Relaxed structures from a DFT study of these cases:
- a parallel bilayer of WS2 in AbA BcB stacking; at +2% biaxial strain, sites lettered from the bottom, anions in capitals
- a parallel bilayer of WS2 midway between AbA BcB and AbA CaC stacking; at +2% biaxial strain, sites lettered from the bottom, anions in capitals
- a parallel bilayer of WS2 in AbA AbA stacking; at +2% biaxial strain, sites lettered from the bottom, anions in capitals
- a parallel bilayer of WS2 sliding from AbA BcB to AbA CaC stacking; at +2% biaxial strain, sites lettered from the bottom, anions in capitals
- a parallel bilayer of WS2 with its upper layer shifted 1/6 of the cell's long diagonal from AbA AbA stacking; at +2% biaxial strain, sites lettered from the bottom, anions in capitals
- a parallel bilayer of WS2 with its upper layer shifted 5/12 of the cell's long diagonal from AbA AbA stacking; at +2% biaxial strain, sites lettered from the bottom, anions in capitals

They can include metastable forms, forms that only their symmetry keeps from distorting, and reference structures, such as a clean host or a free molecule. Many lattices were held, and may come from another functional.

A free-standing sheet (4 S and 2 W atoms), relaxed in r2SCAN+rVV10:
6
Lattice="2.8031 -1.6184 0 2.8031 1.6184 0 0 0 24" pbc="T T F"
S 0 0 7.048
W 1.869 0 8.591
S 0 0 10.135
S 0 0 13.865
W 1.869 0 15.409
S 0 0 16.952

A free-standing sheet (4 S and 2 W atoms), relaxed in r2SCAN+rVV10 with the layers' lateral shift held:
6
Lattice="2.8031 -1.6184 0 2.8031 1.6184 0 0 0 24" pbc="T T F"
S 0.003 0 7.18
W 1.869 0 8.724
S 5.603 0 10.267
S 0.937 0 13.733
W 2.803 0 15.276
S 0.932 0 16.82

A free-standing sheet (4 S and 2 W atoms), relaxed in r2SCAN+rVV10:
6
Lattice="2.8031 -1.6184 0 2.8031 1.6184 0 0 0 24" pbc="T T F"
S 0 0 7.357
W 1.869 0 8.901
S 0 0 10.444
S 1.869 0 13.556
W 3.738 0 15.099
S 1.869 0 16.643

A free-standing sheet (4 S and 2 W atoms), relaxed in r2SCAN+rVV10 with the layers' lateral shift held:
6
Lattice="2.8031 -1.6184 0 2.8031 1.6184 0 0 0 24" pbc="T T F"
S 5.605 0 7.327
W 1.869 0 8.871
S 0.001 0 10.415
S 2.335 0 13.586
W 4.205 0 15.129
S 2.337 0 16.673

A free-standing sheet (4 S and 2 W atoms), relaxed in r2SCAN+rVV10 with the layers' lateral shift held:
6
Lattice="2.8031 -1.6184 0 2.8031 1.6184 0 0 0 24" pbc="T T F"
S 0 0 7.302
W 1.869 0 8.846
S 0 0 10.389
S 2.803 0 13.611
W 4.672 0 15.154
S 2.803 0 16.698

A free-standing sheet (2 S and 1 W atoms), relaxed in r2SCAN+rVV10:
3
Lattice="2.8031 -1.6184 0 2.8031 1.6184 0 0 0 24" pbc="T T F"
S 0 0 10.456
W 1.869 0 12
S 0 0 13.544

A free-standing sheet (2 S and 1 W atoms), relaxed in r2SCAN+rVV10:
3
Lattice="2.7835 -1.6184 0 2.7835 1.6184 0 0 0 18" pbc="T T F"
S 5.566 0 7.453
W 1.857 0 9
S 5.566 0 10.547

A free-standing sheet (2 S and 1 W atoms), relaxed in r2SCAN+rVV10:
3
Lattice="2.8228 -1.6184 0 2.8228 1.6184 0 0 0 18" pbc="T T F"
S 0.001 0 7.46
W 1.881 0 9
S 0.001 0 10.54

A free-standing sheet (4 S and 2 W atoms), relaxed in rev-vdW-DF2:
6
Lattice="2.8004 -1.6168 0 2.8004 1.6168 0 0 0 24" pbc="T T F"
S 0 0 7.062
W 1.867 0 8.618
S 0 0 10.176
S 0 0 13.824
W 1.867 0 15.382
S 0 0 16.938

A free-standing sheet (4 S and 2 W atoms), relaxed in rev-vdW-DF2 with the layers' lateral shift held:
6
Lattice="2.8004 -1.6168 0 2.8004 1.6168 0 0 0 24" pbc="T T F"
S 0.003 0 7.187
W 1.867 0 8.743
S 5.598 0 10.3
S 0.936 0 13.7
W 2.8 0 15.257
S 0.931 0 16.813

A free-standing sheet (4 S and 2 W atoms), relaxed in rev-vdW-DF2:
6
Lattice="2.8004 -1.6168 0 2.8004 1.6168 0 0 0 24" pbc="T T F"
S 0 0 7.373
W 1.867 0 8.929
S 0 0 10.487
S 1.867 0 13.514
W 3.734 0 15.07
S 1.867 0 16.627

A free-standing sheet (4 S and 2 W atoms), relaxed in rev-vdW-DF2 with the layers' lateral shift held:
6
Lattice="2.8004 -1.6168 0 2.8004 1.6168 0 0 0 24" pbc="T T F"
S 5.599 0 7.342
W 1.867 0 8.898
S 0.002 0 10.456
S 2.332 0 13.544
W 4.201 0 15.101
S 2.335 0 16.658

A free-standing sheet (4 S and 2 W atoms), relaxed in rev-vdW-DF2 with the layers' lateral shift held:
6
Lattice="2.8004 -1.6168 0 2.8004 1.6168 0 0 0 24" pbc="T T F"
S 0 0 7.316
W 1.867 0 8.873
S 0 0 10.43
S 2.801 0 13.57
W 4.667 0 15.127
S 2.8 0 16.684

A free-standing sheet (2 S and 1 W atoms), relaxed in rev-vdW-DF2:
3
Lattice="2.8004 -1.6168 0 2.8004 1.6168 0 0 0 24" pbc="T T F"
S 0 0 10.444
W 1.867 0 12
S 0 0 13.556

A free-standing sheet (2 S and 1 W atoms), relaxed in rev-vdW-DF2:
3
Lattice="2.7808 -1.6168 0 2.7808 1.6168 0 0 0 18" pbc="T T F"
S 5.561 0 7.44
W 1.855 0 9
S 5.561 0 10.56

A free-standing sheet (2 S and 1 W atoms), relaxed in rev-vdW-DF2:
3
Lattice="2.82 -1.6168 0 2.82 1.6168 0 0 0 18" pbc="T T F"
S 0.001 0 7.448
W 1.879 0 9
S 0.001 0 10.552

A free-standing sheet (4 S and 2 W atoms), relaxed in optB86b-vdW:
6
Lattice="2.7988 -1.6159 0 2.7988 1.6159 0 0 0 24" pbc="T T F"
S 0 0 7.058
W 1.866 0 8.615
S 0 0 10.173
S 0 0 13.827
W 1.866 0 15.385
S 0 0 16.942

A free-standing sheet (4 S and 2 W atoms), relaxed in optB86b-vdW with the layers' lateral shift held:
6
Lattice="2.7988 -1.6159 0 2.7988 1.6159 0 0 0 24" pbc="T T F"
S 0.003 0 7.179
W 1.866 0 8.736
S 5.595 0 10.294
S 0.936 0 13.706
W 2.798 0 15.263
S 0.93 0 16.821

A free-standing sheet (4 S and 2 W atoms), relaxed in optB86b-vdW:
6
Lattice="2.7988 -1.6159 0 2.7988 1.6159 0 0 0 24" pbc="T T F"
S 0 0 7.365
W 1.866 0 8.922
S 0 0 10.48
S 1.866 0 13.521
W 3.732 0 15.078
S 1.866 0 16.635

A free-standing sheet (4 S and 2 W atoms), relaxed in optB86b-vdW with the layers' lateral shift held:
6
Lattice="2.7988 -1.6159 0 2.7988 1.6159 0 0 0 24" pbc="T T F"
S 5.596 0 7.332
W 1.866 0 8.889
S 0.002 0 10.447
S 2.331 0 13.553
W 4.198 0 15.111
S 2.333 0 16.668

A free-standing sheet (4 S and 2 W atoms), relaxed in optB86b-vdW with the layers' lateral shift held:
6
Lattice="2.7988 -1.6159 0 2.7988 1.6159 0 0 0 24" pbc="T T F"
S 0 0 7.305
W 1.866 0 8.862
S 0 0 10.419
S 2.799 0 13.581
W 4.665 0 15.138
S 2.799 0 16.695

A free-standing sheet (2 S and 1 W atoms), relaxed in optB86b-vdW:
3
Lattice="2.7988 -1.6159 0 2.7988 1.6159 0 0 0 24" pbc="T T F"
S 0 0 10.443
W 1.866 0 12
S 0 0 13.557

A free-standing sheet (2 S and 1 W atoms), relaxed in optB86b-vdW:
3
Lattice="2.7792 -1.6159 0 2.7792 1.6159 0 0 0 18" pbc="T T F"
S 5.558 0 7.439
W 1.854 0 9
S 5.558 0 10.561

A free-standing sheet (2 S and 1 W atoms), relaxed in optB86b-vdW:
3
Lattice="2.8184 -1.6159 0 2.8184 1.6159 0 0 0 18" pbc="T T F"
S 0.001 0 7.447
W 1.878 0 9
S 0.001 0 10.553

A free-standing sheet (4 S and 2 W atoms), relaxed in LDA:
6
Lattice="2.7656 -1.5967 0 2.7656 1.5967 0 0 0 24" pbc="T T F"
S 0 0 7.08
W 1.844 0 8.622
S 0 0 10.165
S 0 0 13.835
W 1.844 0 15.378
S 0 0 16.92

A free-standing sheet (4 S and 2 W atoms), relaxed in LDA with the layers' lateral shift held:
6
Lattice="2.7656 -1.5967 0 2.7656 1.5967 0 0 0 24" pbc="T T F"
S 0.002 0 7.227
W 1.844 0 8.769
S 5.529 0 10.311
S 0.924 0 13.689
W 2.765 0 15.231
S 0.92 0 16.773

A free-standing sheet (4 S and 2 W atoms), relaxed in LDA:
6
Lattice="2.7656 -1.5967 0 2.7656 1.5967 0 0 0 24" pbc="T T F"
S 0 0 7.464
W 1.844 0 9.005
S 0 0 10.549
S 1.844 0 13.452
W 3.688 0 14.994
S 1.844 0 16.536

A free-standing sheet (4 S and 2 W atoms), relaxed in LDA with the layers' lateral shift held:
6
Lattice="2.7656 -1.5967 0 2.7656 1.5967 0 0 0 24" pbc="T T F"
S 5.53 0 7.423
W 1.844 0 8.965
S 0.002 0 10.508
S 2.304 0 13.492
W 4.149 0 15.035
S 2.306 0 16.577

A free-standing sheet (4 S and 2 W atoms), relaxed in LDA with the layers' lateral shift held:
6
Lattice="2.7656 -1.5967 0 2.7656 1.5967 0 0 0 24" pbc="T T F"
S 0 0 7.391
W 1.844 0 8.932
S 0 0 10.475
S 2.766 0 13.525
W 4.609 0 15.068
S 2.765 0 16.609

A free-standing sheet (2 S and 1 W atoms), relaxed in LDA:
3
Lattice="2.7656 -1.5967 0 2.7656 1.5967 0 0 0 24" pbc="T T F"
S 0 0 10.458
W 1.844 0 12
S 0 0 13.542

A free-standing sheet (2 S and 1 W atoms), relaxed in LDA:
3
Lattice="2.7463 -1.5967 0 2.7463 1.5967 0 0 0 18" pbc="T T F"
S 5.492 0 7.454
W 1.832 0 9
S 5.492 0 10.546

A free-standing sheet (2 S and 1 W atoms), relaxed in LDA:
3
Lattice="2.785 -1.5967 0 2.785 1.5967 0 0 0 18" pbc="T T F"
S 0.001 0 7.462
W 1.855 0 9
S 0.001 0 10.538

A free-standing sheet (4 S and 2 W atoms), relaxed in r2SCAN+rVV10 with the layers' lateral shift held:
6
Lattice="2.8031 -1.6184 0 2.8031 1.6184 0 0 0 24" pbc="T T F"
S 2.803 1.616 7.249
W 1.869 0 8.793
S 2.803 -1.615 10.336
S 2.803 0.401 13.664
W 4.672 0.405 15.207
S 2.803 0.407 16.751
